Relaxed point defects in PtGe64 (R-3m)

Each is one defect in a periodic cell, named by the atoms that it adds and removes. Nearby atoms may have rearranged, and its site needn't be the most stable one. Unless it was free, the lattice is the bulk crystal's, which may come from another functional.

One interstitial H atom (Ge64HPt, charge +1), loosely relaxed in r2SCAN:
66
Lattice="-8.0598 -4.6533 -6.5814 -8.0598 4.6533 6.5814 0 9.3066 -6.5814" pbc="T T T"
Ge -10.085 5.836 -10.288
Ge -6.039 5.833 -10.278
Ge -8.12 2.281 -10.102
Ge -8.07 4.664 -9.489
Ge -13.773 8.357 -7.195
Ge -8.066 -2.252 -7.059
Ge -2.211 8.254 -7.135
Ge -10.088 1.183 -6.981
Ge -6.029 1.159 -6.979
Ge -4.046 4.633 -7.029
Ge -12.109 4.663 -7.027
Ge -8.066 4.672 -7.028
Ge -10.013 8.158 -7.027
Ge -6.003 8.155 -7.012
Ge -8.063 0.05 -6.15
Ge -10.085 3.524 -6.201
Ge -6.065 3.499 -6.202
Ge -4.014 6.936 -6.151
Ge -12.016 6.986 -6.185
Ge -8.016 6.987 -6.191
H -14.296 6.32 -5.713
Ge -12.047 0.026 -3.785
Ge -4.055 0.009 -3.762
Ge -14.122 3.519 -3.761
Ge -10.092 10.48 -3.757
Ge -8.056 0.013 -3.697
Ge -10.072 3.517 -3.742
Ge -6.06 3.511 -3.743
Ge -2.025 3.501 -3.742
Ge -12.123 6.991 -3.714
Ge -8.069 6.995 -3.734
Ge -4.044 6.988 -3.691
Ge -6.036 10.482 -3.736
Ge -4.041 2.335 -2.952
Ge -12.098 2.35 -2.965
Ge -6.039 -1.151 -2.89
Ge -10.067 -1.146 -2.901
Ge -8.064 2.348 -2.904
Ge -10.088 5.838 -2.913
Ge -6.068 5.828 -2.901
Ge -12.088 9.318 -2.907
Ge -8.073 9.333 -2.945
Ge -4.034 9.324 -2.9
Ge -14.117 5.809 -2.832
Ge -2.08 5.793 -2.83
Ge -12.042 2.371 -0.506
Ge -4.065 2.369 -0.495
Ge -10.073 5.802 -0.452
Ge -8.125 9.2 -0.498
Ge -8.056 2.345 -0.442
Ge -6.041 5.803 -0.442
Pt -8.003 13.559 -0.034
Ge -10.067 1.172 0.366
Ge -6.038 1.169 0.382
Ge -2.05 1.239 0.42
Ge -14.075 1.311 0.434
Ge -12.079 4.663 0.378
Ge -8.057 4.667 0.385
Ge -4.021 4.669 0.365
Ge -10.119 8.113 0.376
Ge -6.07 8.128 0.351
Ge -7.777 11.285 0.698
Ge -8.065 4.674 2.848
Ge -10.106 3.508 3.604
Ge -5.999 3.535 3.564
Ge -8.063 7.004 3.647

One interstitial H atom (Ge64HPt, charge -1), loosely relaxed in r2SCAN:
66
Lattice="-8.0598 -4.6533 -6.5814 -8.0598 4.6533 6.5814 0 9.3066 -6.5814" pbc="T T T"
Ge -8.06 2.283 -10.292
Ge -10.109 5.798 -10.274
Ge -6.012 5.798 -10.274
Ge -8.06 4.632 -9.52
Ge -10.166 1.183 -7.037
Ge -5.954 1.184 -7.037
Ge -8.061 4.617 -7.049
Ge -12.114 4.666 -6.98
Ge -4.006 4.667 -6.98
Ge -14.01 8.094 -7.018
Ge -10.068 8.126 -6.978
Ge -6.053 8.126 -6.978
Ge -2.11 8.095 -7.018
Ge -8.06 -1.949 -6.86
Ge -10.1 3.5 -6.201
Ge -6.021 3.5 -6.202
Ge -8.061 6.938 -6.19
Ge -12.053 6.973 -6.112
Ge -4.068 6.974 -6.112
Ge -8.06 0.605 -5.939
H -8.06 2.105 -5.441
Ge -12.072 -0.041 -3.743
Ge -4.047 -0.04 -3.743
Ge -14.124 3.461 -3.727
Ge -10.066 3.462 -3.727
Ge -6.054 3.463 -3.727
Ge -1.997 3.461 -3.728
Ge -8.06 6.943 -3.722
Ge -12.076 6.966 -3.666
Ge -4.044 6.966 -3.666
Ge -10.078 10.455 -3.725
Ge -6.043 10.455 -3.724
Ge -8.06 -0.023 -3.578
Ge -12.093 2.299 -2.941
Ge -4.028 2.299 -2.94
Ge -14.091 5.789 -2.897
Ge -10.064 5.782 -2.869
Ge -6.056 5.782 -2.868
Ge -2.03 5.789 -2.897
Ge -12.068 9.301 -2.856
Ge -8.06 9.282 -2.925
Ge -4.053 9.3 -2.856
Ge -10.083 -1.199 -2.848
Ge -6.037 -1.199 -2.848
Ge -8.06 2.325 -2.823
Ge -12.049 2.304 -0.482
Ge -4.071 2.304 -0.481
Ge -8.06 9.268 -0.466
Ge -8.06 2.349 -0.367
Ge -10.053 5.797 -0.401
Ge -6.068 5.798 -0.401
Ge -10.065 1.146 0.402
Ge -6.056 1.146 0.403
Ge -12.061 4.622 0.372
Ge -4.059 4.622 0.373
Ge -10.065 8.132 0.392
Ge -6.055 8.132 0.392
Ge -8.06 11.555 0.413
Ge -14.061 1.324 0.456
Ge -2.059 1.324 0.456
Ge -8.06 4.672 0.488
Ge -8.06 4.679 2.967
Ge -10.104 3.467 3.693
Ge -6.017 3.467 3.693
Ge -8.06 7.021 3.806
Pt -8.06 4.755 6.396

One interstitial Na atom (Ge64NaPt, charge +1), loosely relaxed in r2SCAN:
66
Lattice="-8.0598 -4.6533 -6.5814 -8.0598 4.6533 6.5814 0 9.3066 -6.5814" pbc="T T T"
Ge -8.08 2.305 -10.276
Ge -10.245 5.745 -10.198
Ge -5.951 5.776 -10.206
Ge -8.09 4.622 -9.457
Ge -7.577 -2.015 -7.27
Ge -10.148 1.209 -7.004
Ge -6.089 1.171 -6.978
Ge -4.037 4.62 -6.973
Ge -12.102 4.67 -6.976
Ge -8.066 4.66 -6.996
Ge -2.139 8.011 -7.009
Ge -14.108 8.059 -7.043
Ge -10.107 8.154 -6.965
Ge -6.083 8.154 -6.977
Pt -8.097 -4.324 -6.716
Ge -10.084 3.521 -6.178
Ge -6.056 3.496 -6.187
Ge -8.096 6.985 -6.17
Ge -8.144 0.108 -6.14
Ge -4.135 6.906 -6.13
Ge -12.101 6.979 -6.12
Na -8.135 -2.359 -4.661
Ge -14.097 3.53 -3.8
Ge -12.112 0.009 -3.72
Ge -4.04 0.004 -3.712
Ge -10.099 3.511 -3.719
Ge -6.056 3.506 -3.727
Ge -2.046 3.511 -3.728
Ge -12.117 6.968 -3.664
Ge -8.086 6.975 -3.706
Ge -4.068 6.959 -3.675
Ge -10.074 10.478 -3.73
Ge -6.082 10.475 -3.732
Ge -8.094 0.119 -3.619
Ge -6.039 -1.137 -2.85
Ge -12.114 2.342 -2.928
Ge -4.047 2.335 -2.913
Ge -14.134 5.809 -2.859
Ge -10.093 5.821 -2.863
Ge -6.083 5.812 -2.862
Ge -2.04 5.822 -2.876
Ge -8.084 9.311 -2.915
Ge -10.137 -1.156 -2.837
Ge -8.074 2.426 -2.845
Ge -12.03 9.281 -2.834
Ge -4.153 9.267 -2.824
Ge -11.966 2.361 -0.471
Ge -4.048 2.369 -0.458
Ge -8.076 9.287 -0.461
Ge -8.016 2.357 -0.394
Ge -10.107 5.811 -0.399
Ge -6.092 5.827 -0.402
Ge -10.009 1.177 0.396
Ge -6.022 1.178 0.394
Ge -12.128 4.658 0.409
Ge -8.095 4.671 0.448
Ge -4.072 4.68 0.402
Ge -10.081 8.141 0.404
Ge -6.047 8.169 0.357
Ge -8.112 11.585 0.433
Ge -2.271 1.006 0.476
Ge -13.842 1.138 0.454
Ge -8.084 4.659 2.915
Ge -8.045 7.044 3.539
Ge -10.11 3.479 3.703
Ge -6.05 3.482 3.672

One interstitial Ni atom (Ge64NiPt, charge +2), loosely relaxed in r2SCAN:
66
Lattice="-8.0598 -4.6533 -6.5814 -8.0598 4.6533 6.5814 0 9.3066 -6.5814" pbc="T T T"
Ge -8.059 2.317 -10.266
Ge -10.106 5.811 -10.212
Ge -5.998 5.808 -10.215
Ge -8.052 4.649 -9.48
Ge -8.055 -2.202 -7.134
Ge -2.14 8.17 -7.076
Ge -10.094 1.19 -7.02
Ge -6.064 1.182 -7.016
Ge -12.068 4.607 -6.966
Ge -4.02 4.629 -6.97
Ge -8.062 4.66 -7.021
Ge -13.947 8.042 -7.031
Ge -6.023 8.133 -6.983
Ge -10.07 8.151 -6.989
Pt -8.015 -4.555 -6.536
Ge -6.064 3.504 -6.196
Ge -8.052 6.978 -6.176
Ge -8.02 -0.009 -6.061
Ge -10.042 3.493 -6.138
Ge -11.999 6.899 -6.085
Ge -4.039 6.936 -6.117
Ge -14.1 3.507 -3.761
Ge -12.091 0.009 -3.682
Ge -4.048 0.002 -3.733
Ge -10.057 3.482 -3.686
Ge -6.076 3.496 -3.748
Ge -2.018 3.506 -3.735
Ge -8.064 6.983 -3.719
Ge -4.024 6.989 -3.671
Ge -10.084 10.476 -3.718
Ge -6.022 10.463 -3.69
Ge -8.046 -0.015 -3.62
Ge -12.075 6.975 -3.638
Ge -4.049 2.339 -2.971
Ge -10.084 -1.162 -2.863
Ge -6.016 -1.168 -2.85
Ge -12.102 2.344 -2.921
Ge -8.047 2.325 -2.857
Ge -14.11 5.801 -2.881
Ge -10.051 5.803 -2.855
Ge -6.05 5.81 -2.907
Ge -2.011 5.81 -2.884
Ge -8.061 9.315 -2.93
Ge -12.052 9.299 -2.829
Ge -4.037 9.296 -2.823
Ge -12.074 2.395 -0.475
Ge -4.167 2.446 -0.534
Ge -6.105 5.853 -0.456
Ge -8.074 9.288 -0.48
Ge -8.045 2.333 -0.402
Ge -10.071 5.812 -0.399
Ni -2.085 3.481 -0.027
Ge -6.028 1.128 0.441
Ge -10.081 1.159 0.409
Ge -8.06 4.642 0.441
Ge -12.109 4.68 0.405
Ge -10.063 8.141 0.4
Ge -6.055 8.168 0.381
Ge -13.852 1.047 0.522
Ge -2.178 1.153 0.519
Ge -4.124 4.733 0.459
Ge -8.025 11.561 0.457
Ge -8.043 4.642 2.903
Ge -10.096 3.5 3.649
Ge -8.046 7 3.607
Ge -6.016 3.475 3.694

One interstitial Ni atom (Ge64NiPt), loosely relaxed in r2SCAN:
66
Lattice="-8.0598 -4.6533 -6.5814 -8.0598 4.6533 6.5814 0 9.3066 -6.5814" pbc="T T T"
Ge -8.051 2.3 -10.286
Ge -10.114 5.805 -10.254
Ge -6.018 5.823 -10.24
Ge -8.066 4.647 -9.504
Ge -2.051 7.967 -7.059
Ge -7.95 -2.136 -7.045
Ge -10.095 1.222 -7.016
Ge -6.036 1.171 -7.008
Ge -8.058 4.647 -7.034
Ge -12.089 4.65 -6.959
Ge -4.022 4.655 -6.969
Ge -14.025 8.069 -7.007
Ge -10.067 8.133 -7.005
Ge -6.042 8.164 -6.98
Ni -10.06 -1.19 -6.508
Ge -10.065 3.516 -6.15
Ge -6.051 3.496 -6.203
Ge -8.054 6.974 -6.192
Ge -8.058 0.138 -6.073
Ge -12.043 6.959 -6.114
Ge -4.07 6.969 -6.123
Ge -14.094 3.491 -3.755
Ge -12.091 -0.002 -3.699
Ge -4.035 -0.017 -3.725
Ge -10.063 3.492 -3.691
Ge -6.058 3.485 -3.743
Ge -2.008 3.503 -3.711
Ge -12.082 6.984 -3.657
Ge -8.057 6.963 -3.725
Ge -4.028 6.995 -3.673
Ge -10.076 10.454 -3.734
Ge -6.031 10.471 -3.694
Ge -8.05 0.019 -3.633
Ge -4.038 2.324 -2.955
Ge -10.08 -1.171 -2.887
Ge -6.031 -1.157 -2.853
Ge -12.093 2.331 -2.912
Ge -14.103 5.801 -2.882
Ge -10.064 5.818 -2.855
Ge -6.043 5.806 -2.897
Ge -2.014 5.828 -2.884
Ge -8.057 9.296 -2.922
Ge -8.052 2.348 -2.841
Ge -12.072 9.315 -2.844
Ge -4.041 9.312 -2.823
Ge -12.045 2.336 -0.46
Ge -4.104 2.351 -0.51
Ge -8.05 9.233 -0.469
Ge -8.057 2.344 -0.382
Ge -10.072 5.812 -0.389
Ge -6.061 5.804 -0.436
Pt -0.057 0.114 -0.036
Ge -10.064 1.148 0.392
Ge -6.051 1.179 0.431
Ge -12.097 4.645 0.4
Ge -4.063 4.69 0.433
Ge -10.072 8.145 0.412
Ge -6.032 8.122 0.38
Ge -8.026 11.501 0.427
Ge -2.219 1.112 0.475
Ge -13.983 1.202 0.481
Ge -8.06 4.664 0.456
Ge -8.049 4.671 2.928
Ge -10.083 3.466 3.663
Ge -6.026 3.482 3.709
Ge -8.038 7.028 3.676

One interstitial Ni atom (Ge128NiPt2, charge +1, atomic moments summing to 0.7 μB), loosely relaxed in r2SCAN:
131
Lattice="-8.0598 13.9599 0 -16.1195 0 0 0 9.3066 13.1629" pbc="T T T"
Pt -0.005 0.005 0.01
Ge -10.068 1.16 0.4
Ge -6.039 1.16 0.406
Ge -2.136 1.222 0.446
Ge -8.058 4.649 0.447
Ge -12.091 4.658 0.39
Ge -4.036 4.652 0.399
Ge -18.127 8.144 0.417
Ge -14.123 8.14 0.389
Ge -10.074 8.139 0.4
Ge -6.044 8.136 0.381
Ge -8.076 11.498 0.43
Ge -16.13 11.621 0.399
Ge -13.989 1.242 0.452
Ge -16.127 4.705 0.493
Ge -20.109 11.606 0.494
Ge -12.144 11.601 0.474
Ge -12.105 4.64 2.846
Ge -6.041 8.155 2.832
Ge -4.022 4.642 2.864
Ge -16.121 4.652 2.95
Ge -8.052 4.651 2.919
Ge -18.127 8.147 2.886
Ge -14.125 8.145 2.851
Ge -10.075 8.16 2.861
Ge -20.151 11.635 2.949
Ge -16.126 11.624 2.867
Ge -12.092 11.644 2.921
Ge -8.057 11.615 2.879
Ge -22.137 15.139 2.906
Ge -18.142 15.116 2.86
Ge -14.087 15.117 2.867
Ge -10.1 15.138 2.897
Ge -12.102 6.975 3.618
Ge -8.052 7.009 3.64
Ge -4.041 6.975 3.649
Ge -8.063 13.962 3.648
Ge -14.097 3.49 3.738
Ge -10.095 3.481 3.663
Ge -6.023 3.47 3.688
Ge -2.031 3.487 3.731
Ge -16.122 6.986 3.731
Ge -18.13 10.463 3.729
Ge -14.113 10.462 3.689
Ge -10.074 10.476 3.697
Ge -6.059 10.455 3.71
Ge -20.143 13.969 3.739
Ge -16.116 13.959 3.651
Ge -12.093 13.966 3.734
Ge -12.187 7.008 6.066
Ge -4.002 7.006 6.105
Ge -7.995 7.132 6.078
Ge -10.088 10.521 6.149
Ge -16.128 13.91 6.108
Ge -8.057 13.962 6.13
Ge -14.004 17.343 6.141
Ge -18.222 17.377 6.112
Ge -16.124 6.992 6.199
Ge -18.13 10.461 6.196
Ge -14.144 10.471 6.151
Ge -6.05 10.483 6.167
Ge -12.087 13.942 6.193
Ge -20.143 13.958 6.199
Ge -22.156 17.452 6.196
Ge -10.073 17.451 6.189
Pt -8.061 4.755 6.602
Ni -10.119 8.133 6.55
Ge -14.115 5.812 7.008
Ge -2.022 5.813 6.976
Ge -16.128 9.301 7.045
Ge -4.046 9.308 6.978
Ge -12.144 9.361 7.029
Ge -18.137 12.789 6.989
Ge -14.107 12.794 6.984
Ge -10.053 12.811 7.021
Ge -6.058 12.807 6.976
Ge -16.114 16.17 7.033
Ge -8.06 16.276 6.978
Ge -10.244 5.815 7.08
Ge -5.873 5.792 7.077
Ge -8.035 9.362 7.104
Ge -12.034 16.246 7.071
Ge -20.179 16.264 7.063
Ge -4.037 9.298 9.437
Ge -18.126 12.809 9.448
Ge -14.115 12.802 9.443
Ge -6.055 12.798 9.444
Ge -8.057 16.273 9.444
Ge -10.089 19.773 9.435
Ge -16.12 9.305 9.527
Ge -12.1 9.31 9.478
Ge -10.065 12.792 9.483
Ge -20.144 16.286 9.521
Ge -16.119 16.26 9.486
Ge -12.091 16.277 9.526
Ge -22.144 19.777 9.464
Ge -18.166 19.775 9.521
Ge -14.076 19.78 9.52
Ge -8.057 9.3 9.553
Ge -4.031 11.632 10.223
Ge -8.062 18.611 10.218
Ge -14.091 8.126 10.295
Ge -10.098 8.141 10.306
Ge -6.027 8.143 10.325
Ge -2.043 8.124 10.267
Ge -12.102 11.639 10.253
Ge -8.054 11.639 10.32
Ge -16.124 11.658 10.28
Ge -18.132 15.112 10.314
Ge -14.113 15.104 10.306
Ge -10.063 15.115 10.306
Ge -6.053 15.113 10.288
Ge -20.162 18.608 10.335
Ge -16.122 18.606 10.255
Ge -12.074 18.609 10.324
Ge -12.035 11.664 12.7
Ge -4.072 11.659 12.681
Ge -16.107 11.769 12.734
Ge -16.122 18.613 12.727
Ge -8.06 18.558 12.674
Ge -22.049 22.046 12.742
Ge -10.194 22.031 12.722
Ge -8.049 11.642 12.783
Ge -18.137 15.126 12.778
Ge -14.111 15.119 12.767
Ge -10.061 15.118 12.773
Ge -6.052 15.112 12.757
Ge -20.146 18.608 12.786
Ge -12.09 18.602 12.779
Ge -18.14 22.104 12.77
Ge -14.11 22.102 12.781

One interstitial B atom (BGe64Pt, charge +3), loosely relaxed in r2SCAN:
66
Lattice="-8.0598 -4.6533 -6.5814 -8.0598 4.6533 6.5814 0 9.3066 -6.5814" pbc="T T T"
B -8.09 5.855 -11.41
Ge -10.031 5.895 -10.296
Ge -6.12 5.91 -10.336
Ge -8.064 2.219 -10.203
Ge -8.063 4.526 -9.392
Ge -8.004 -2.192 -7.097
Ge -10.069 1.141 -6.966
Ge -6.052 1.144 -6.973
Ge -12.067 4.614 -7.014
Ge -4.051 4.61 -7.021
Ge -13.905 8.139 -7.033
Ge -2.225 8.118 -7.036
Ge -10.088 8.154 -6.975
Ge -6.037 8.152 -6.976
Ge -8.055 4.649 -6.935
Pt -8.071 -4.634 -6.564
Ge -10.059 3.474 -6.175
Ge -6.055 3.473 -6.167
Ge -8.059 0.027 -6.067
Ge -12.029 6.875 -6.077
Ge -4.108 6.864 -6.073
Ge -8.063 6.981 -6.149
Ge -14.089 3.503 -3.764
Ge -2.025 3.505 -3.768
Ge -12.077 -0.002 -3.712
Ge -4.044 -0.003 -3.716
Ge -10.052 3.528 -3.734
Ge -6.061 3.518 -3.725
Ge -8.06 6.985 -3.697
Ge -10.105 10.471 -3.711
Ge -6.021 10.475 -3.714
Ge -8.061 0.038 -3.625
Ge -12.094 6.981 -3.638
Ge -4.031 6.971 -3.635
Ge -12.062 2.342 -2.972
Ge -4.045 2.339 -2.966
Ge -8.061 2.365 -2.873
Ge -10.064 5.824 -2.852
Ge -6.06 5.815 -2.851
Ge -12.126 9.323 -2.884
Ge -8.062 9.324 -2.941
Ge -4.019 9.31 -2.875
Ge -10.072 -1.123 -2.835
Ge -6.05 -1.123 -2.837
Ge -14.081 5.766 -2.835
Ge -2.043 5.764 -2.827
Ge -11.932 2.459 -0.549
Ge -4.148 2.458 -0.539
Ge -8.055 9.307 -0.502
Ge -8.05 2.353 -0.421
Ge -10.047 5.832 -0.399
Ge -6.073 5.833 -0.399
Ge -2.306 1.138 0.409
Ge -13.813 1.174 0.377
Ge -10.055 1.163 0.415
Ge -6.042 1.164 0.41
Ge -12.07 4.702 0.418
Ge -8.059 4.653 0.448
Ge -4.053 4.703 0.424
Ge -10.063 8.168 0.37
Ge -6.05 8.167 0.375
Ge -8.076 11.528 0.524
Ge -8.06 4.657 2.905
Ge -8.058 7.014 3.613
Ge -10.097 3.488 3.675
Ge -6.026 3.49 3.681

One interstitial B atom (BGe64Pt, charge +1), loosely relaxed in r2SCAN:
66
Lattice="-8.0598 -4.6533 -6.5814 -8.0598 4.6533 6.5814 0 9.3066 -6.5814" pbc="T T T"
Ge -8.121 2.327 -10.219
Ge -10.125 5.796 -10.181
Ge -6.125 5.797 -10.031
Ge -8.147 4.622 -9.306
Ge -12.086 4.642 -6.98
Ge -10.127 1.091 -6.914
Ge -6.131 1.136 -6.903
Ge -8.116 4.631 -6.853
Ge -4.078 4.654 -6.942
Ge -14.164 8.147 -6.859
Ge -10.113 8.135 -6.917
Ge -6.077 8.144 -6.892
Ge -2.019 8.219 -6.916
B -8.116 -2.431 -6.485
Ge -8.199 -0.271 -6.087
Ge -10.113 3.435 -6.069
Ge -6.086 3.482 -6.079
Ge -12.109 6.966 -6.101
Ge -8.101 6.979 -6.093
Ge -4.046 6.997 -6.113
Ge -14.069 3.562 -3.828
Ge -2.165 3.539 -3.678
Ge -8.116 -0.07 -3.622
Ge -12.132 -0.01 -3.647
Ge -4.082 -0.006 -3.632
Ge -10.121 3.474 -3.608
Ge -6.088 3.459 -3.616
Ge -12.121 6.974 -3.645
Ge -8.101 6.975 -3.636
Ge -4.069 6.975 -3.649
Ge -10.132 10.44 -3.626
Ge -6.113 10.465 -3.602
Ge -8.107 2.276 -2.859
Ge -10.135 -1.184 -2.787
Ge -6.083 -1.15 -2.768
Ge -12.134 2.295 -2.796
Ge -4.083 2.305 -2.769
Ge -10.116 5.813 -2.819
Ge -6.081 5.8 -2.849
Ge -2.063 5.829 -2.793
Ge -14.149 5.858 -2.829
Ge -12.136 9.28 -2.807
Ge -8.127 9.299 -2.806
Ge -4.08 9.3 -2.843
Ge -14.61 3.139 -1.251
Ge -8.066 2.247 -0.404
Ge -10.122 5.819 -0.357
Ge -6.085 5.799 -0.394
Ge -8.133 9.307 -0.359
Ge -12.129 2.309 -0.269
Ge -4.005 2.313 -0.304
Ge -8.094 4.589 0.327
Ge -6.066 8.164 0.308
Ge -10.076 1.141 0.505
Ge -6.044 1.162 0.513
Ge -1.907 1.278 0.543
Ge -4.102 4.646 0.469
Ge -12.123 4.67 0.489
Ge -10.154 8.149 0.455
Ge -8.119 11.622 0.484
Ge -14.214 1.204 0.695
Ge -8.144 4.461 2.777
Ge -8.158 6.943 3.148
Ge -10.156 3.462 3.77
Ge -6.066 3.503 3.813
Pt -7.627 5.552 5.085

One interstitial B atom (BGe64Pt, charge +2, atomic moments summing to 0.7 μB), loosely relaxed in r2SCAN:
66
Lattice="-8.0598 -4.6533 -6.5814 -8.0598 4.6533 6.5814 0 9.3066 -6.5814" pbc="T T T"
B -8.085 5.832 -11.368
Ge -6.111 5.924 -10.352
Ge -10.033 5.913 -10.317
Ge -8.063 2.199 -10.223
Ge -8.065 4.51 -9.41
Ge -7.971 -2.172 -7.07
Ge -6.05 1.139 -6.969
Ge -10.08 1.153 -6.968
Ge -12.069 4.636 -7.007
Ge -4.048 4.618 -7.019
Ge -13.958 8.12 -7.009
Ge -10.085 8.149 -6.967
Ge -2.19 8.053 -7.008
Ge -6.054 8.151 -6.97
Ge -8.051 4.641 -6.949
Pt -8.1 -4.618 -6.54
Ge -10.063 3.485 -6.178
Ge -6.048 3.471 -6.176
Ge -8.069 6.978 -6.159
Ge -8.071 0.05 -6.072
Ge -12.039 6.912 -6.085
Ge -4.126 6.882 -6.082
Ge -14.086 3.497 -3.761
Ge -2.02 3.496 -3.764
Ge -12.083 -0.009 -3.709
Ge -4.039 -0.014 -3.709
Ge -10.051 3.526 -3.733
Ge -6.059 3.518 -3.729
Ge -8.06 6.976 -3.701
Ge -10.096 10.472 -3.713
Ge -6.019 10.479 -3.714
Ge -8.064 0.049 -3.627
Ge -12.095 6.984 -3.64
Ge -4.032 6.976 -3.639
Ge -12.056 2.341 -2.974
Ge -4.048 2.338 -2.976
Ge -8.058 2.375 -2.868
Ge -10.068 5.827 -2.854
Ge -6.056 5.819 -2.852
Ge -12.125 9.331 -2.889
Ge -8.056 9.316 -2.942
Ge -4.012 9.319 -2.875
Ge -10.071 -1.114 -2.83
Ge -6.057 -1.115 -2.834
Ge -14.08 5.769 -2.837
Ge -2.045 5.767 -2.835
Ge -11.913 2.428 -0.547
Ge -4.145 2.434 -0.545
Ge -8.047 9.278 -0.5
Ge -8.039 2.353 -0.411
Ge -10.056 5.825 -0.397
Ge -6.068 5.825 -0.395
Ge -13.857 1.238 0.346
Ge -10.034 1.167 0.41
Ge -6.041 1.173 0.405
Ge -2.286 1.151 0.382
Ge -12.074 4.678 0.417
Ge -4.048 4.685 0.419
Ge -10.066 8.162 0.369
Ge -6.038 8.158 0.374
Ge -8.062 4.659 0.454
Ge -8.076 11.508 0.495
Ge -8.063 4.665 2.918
Ge -8.053 7.027 3.634
Ge -10.092 3.485 3.694
Ge -6.035 3.492 3.695

One interstitial Co atom (CoGe64Pt, charge +3, atomic moments summing to 1.8 μB), relaxed in r2SCAN:
66
Lattice="-8.0598 -4.6533 -6.5814 -8.0598 4.6533 6.5814 0 9.3066 -6.5814" pbc="T T T"
Ge -8.06 2.318 -10.255
Ge -10.095 5.824 -10.212
Ge -6.004 5.819 -10.207
Ge -8.052 4.651 -9.478
Ge -8.026 -2.225 -7.125
Ge -2.13 8.165 -7.077
Ge -10.087 1.207 -7.01
Ge -6.043 1.186 -7.018
Ge -12.067 4.616 -6.971
Ge -4.017 4.64 -6.974
Ge -8.056 4.66 -7.012
Ge -13.949 8.025 -7.036
Ge -6.028 8.135 -6.978
Ge -10.063 8.157 -6.974
Pt -7.987 -4.587 -6.528
Ge -6.056 3.506 -6.195
Ge -8.054 6.978 -6.172
Ge -7.989 -0.019 -6.07
Ge -10.046 3.507 -6.134
Ge -11.999 6.907 -6.085
Ge -4.045 6.946 -6.119
Ge -14.102 3.505 -3.751
Ge -12.09 0.014 -3.67
Ge -4.047 -0.011 -3.73
Ge -10.061 3.492 -3.678
Ge -6.063 3.493 -3.738
Ge -2.019 3.505 -3.742
Ge -8.062 6.977 -3.71
Ge -4.024 6.993 -3.667
Ge -10.077 10.471 -3.714
Ge -6.019 10.464 -3.688
Ge -8.049 -0.007 -3.618
Ge -12.083 6.98 -3.632
Ge -4.042 2.323 -2.974
Ge -10.086 -1.156 -2.853
Ge -6.027 -1.163 -2.851
Ge -12.103 2.348 -2.922
Ge -8.051 2.334 -2.869
Ge -14.115 5.799 -2.888
Ge -10.063 5.811 -2.857
Ge -6.048 5.808 -2.913
Ge -2.018 5.808 -2.886
Ge -8.058 9.309 -2.936
Ge -12.059 9.304 -2.842
Ge -4.033 9.302 -2.837
Ge -12.06 2.39 -0.471
Ge -4.185 2.422 -0.527
Ge -6.119 5.858 -0.457
Ge -8.071 9.279 -0.482
Ge -8.052 2.338 -0.409
Ge -10.075 5.811 -0.398
Co -2.1 3.503 -0.033
Ge -6.056 1.128 0.44
Ge -10.076 1.164 0.409
Ge -8.072 4.64 0.433
Ge -12.107 4.67 0.403
Ge -10.069 8.139 0.386
Ge -6.054 8.17 0.382
Ge -13.842 1.048 0.525
Ge -2.144 1.16 0.505
Ge -4.152 4.735 0.461
Ge -8.045 11.544 0.461
Ge -8.046 4.64 2.898
Ge -10.094 3.494 3.642
Ge -8.056 6.994 3.604
Ge -6.025 3.472 3.683

One interstitial Co atom (CoGe64Pt, charge +1, atomic moments summing to 1.8 μB), loosely relaxed in r2SCAN:
66
Lattice="-8.0598 -4.6533 -6.5814 -8.0598 4.6533 6.5814 0 9.3066 -6.5814" pbc="T T T"
Ge -8.062 2.31 -10.251
Ge -10.109 5.821 -10.234
Ge -5.995 5.813 -10.212
Ge -8.058 4.66 -9.489
Ge -7.991 -2.176 -7.067
Ge -10.083 1.208 -6.972
Ge -6.038 1.196 -6.993
Ge -12.08 4.629 -6.958
Ge -8.063 4.664 -7.021
Ge -4.015 4.651 -6.955
Ge -13.989 8.001 -6.992
Ge -10.071 8.141 -6.956
Ge -6.034 8.131 -6.957
Ge -2.087 8.082 -7.035
Pt -7.997 -4.547 -6.519
Ge -6.059 3.521 -6.19
Ge -8.056 6.977 -6.156
Ge -10.055 3.517 -6.13
Ge -12.015 6.917 -6.069
Ge -4.051 6.956 -6.093
Ge -8 0.046 -6.049
Ge -12.095 -0.001 -3.656
Ge -4.043 -0.008 -3.699
Ge -14.105 3.502 -3.742
Ge -10.064 3.49 -3.673
Ge -6.076 3.495 -3.737
Ge -2.019 3.503 -3.718
Ge -8.066 6.973 -3.694
Ge -10.082 10.471 -3.708
Ge -6.027 10.468 -3.681
Ge -8.049 -0.007 -3.603
Ge -12.08 6.977 -3.619
Ge -4.027 6.984 -3.641
Ge -12.103 2.344 -2.906
Ge -4.058 2.339 -2.947
Ge -14.111 5.804 -2.864
Ge -6.053 5.808 -2.882
Ge -2.013 5.814 -2.851
Ge -8.061 9.311 -2.916
Ge -10.084 -1.165 -2.833
Ge -6.024 -1.17 -2.828
Ge -8.056 2.336 -2.84
Ge -10.062 5.811 -2.83
Ge -12.057 9.309 -2.818
Ge -4.037 9.306 -2.823
Ge -12.057 2.375 -0.456
Ge -4.187 2.395 -0.498
Ge -8.074 9.264 -0.467
Ge -8.062 2.336 -0.379
Ge -10.072 5.805 -0.371
Ge -6.102 5.842 -0.426
Co -2.093 3.479 -0.033
Ge -6.067 1.138 0.45
Ge -10.08 1.165 0.417
Ge -12.106 4.666 0.429
Ge -10.073 8.138 0.413
Ge -6.052 8.16 0.394
Ge -13.864 1.075 0.519
Ge -2.161 1.153 0.478
Ge -8.064 4.649 0.476
Ge -4.132 4.718 0.476
Ge -8.059 11.527 0.463
Ge -8.047 4.654 2.946
Ge -10.09 3.486 3.684
Ge -6.025 3.471 3.732
Ge -8.052 7.018 3.657
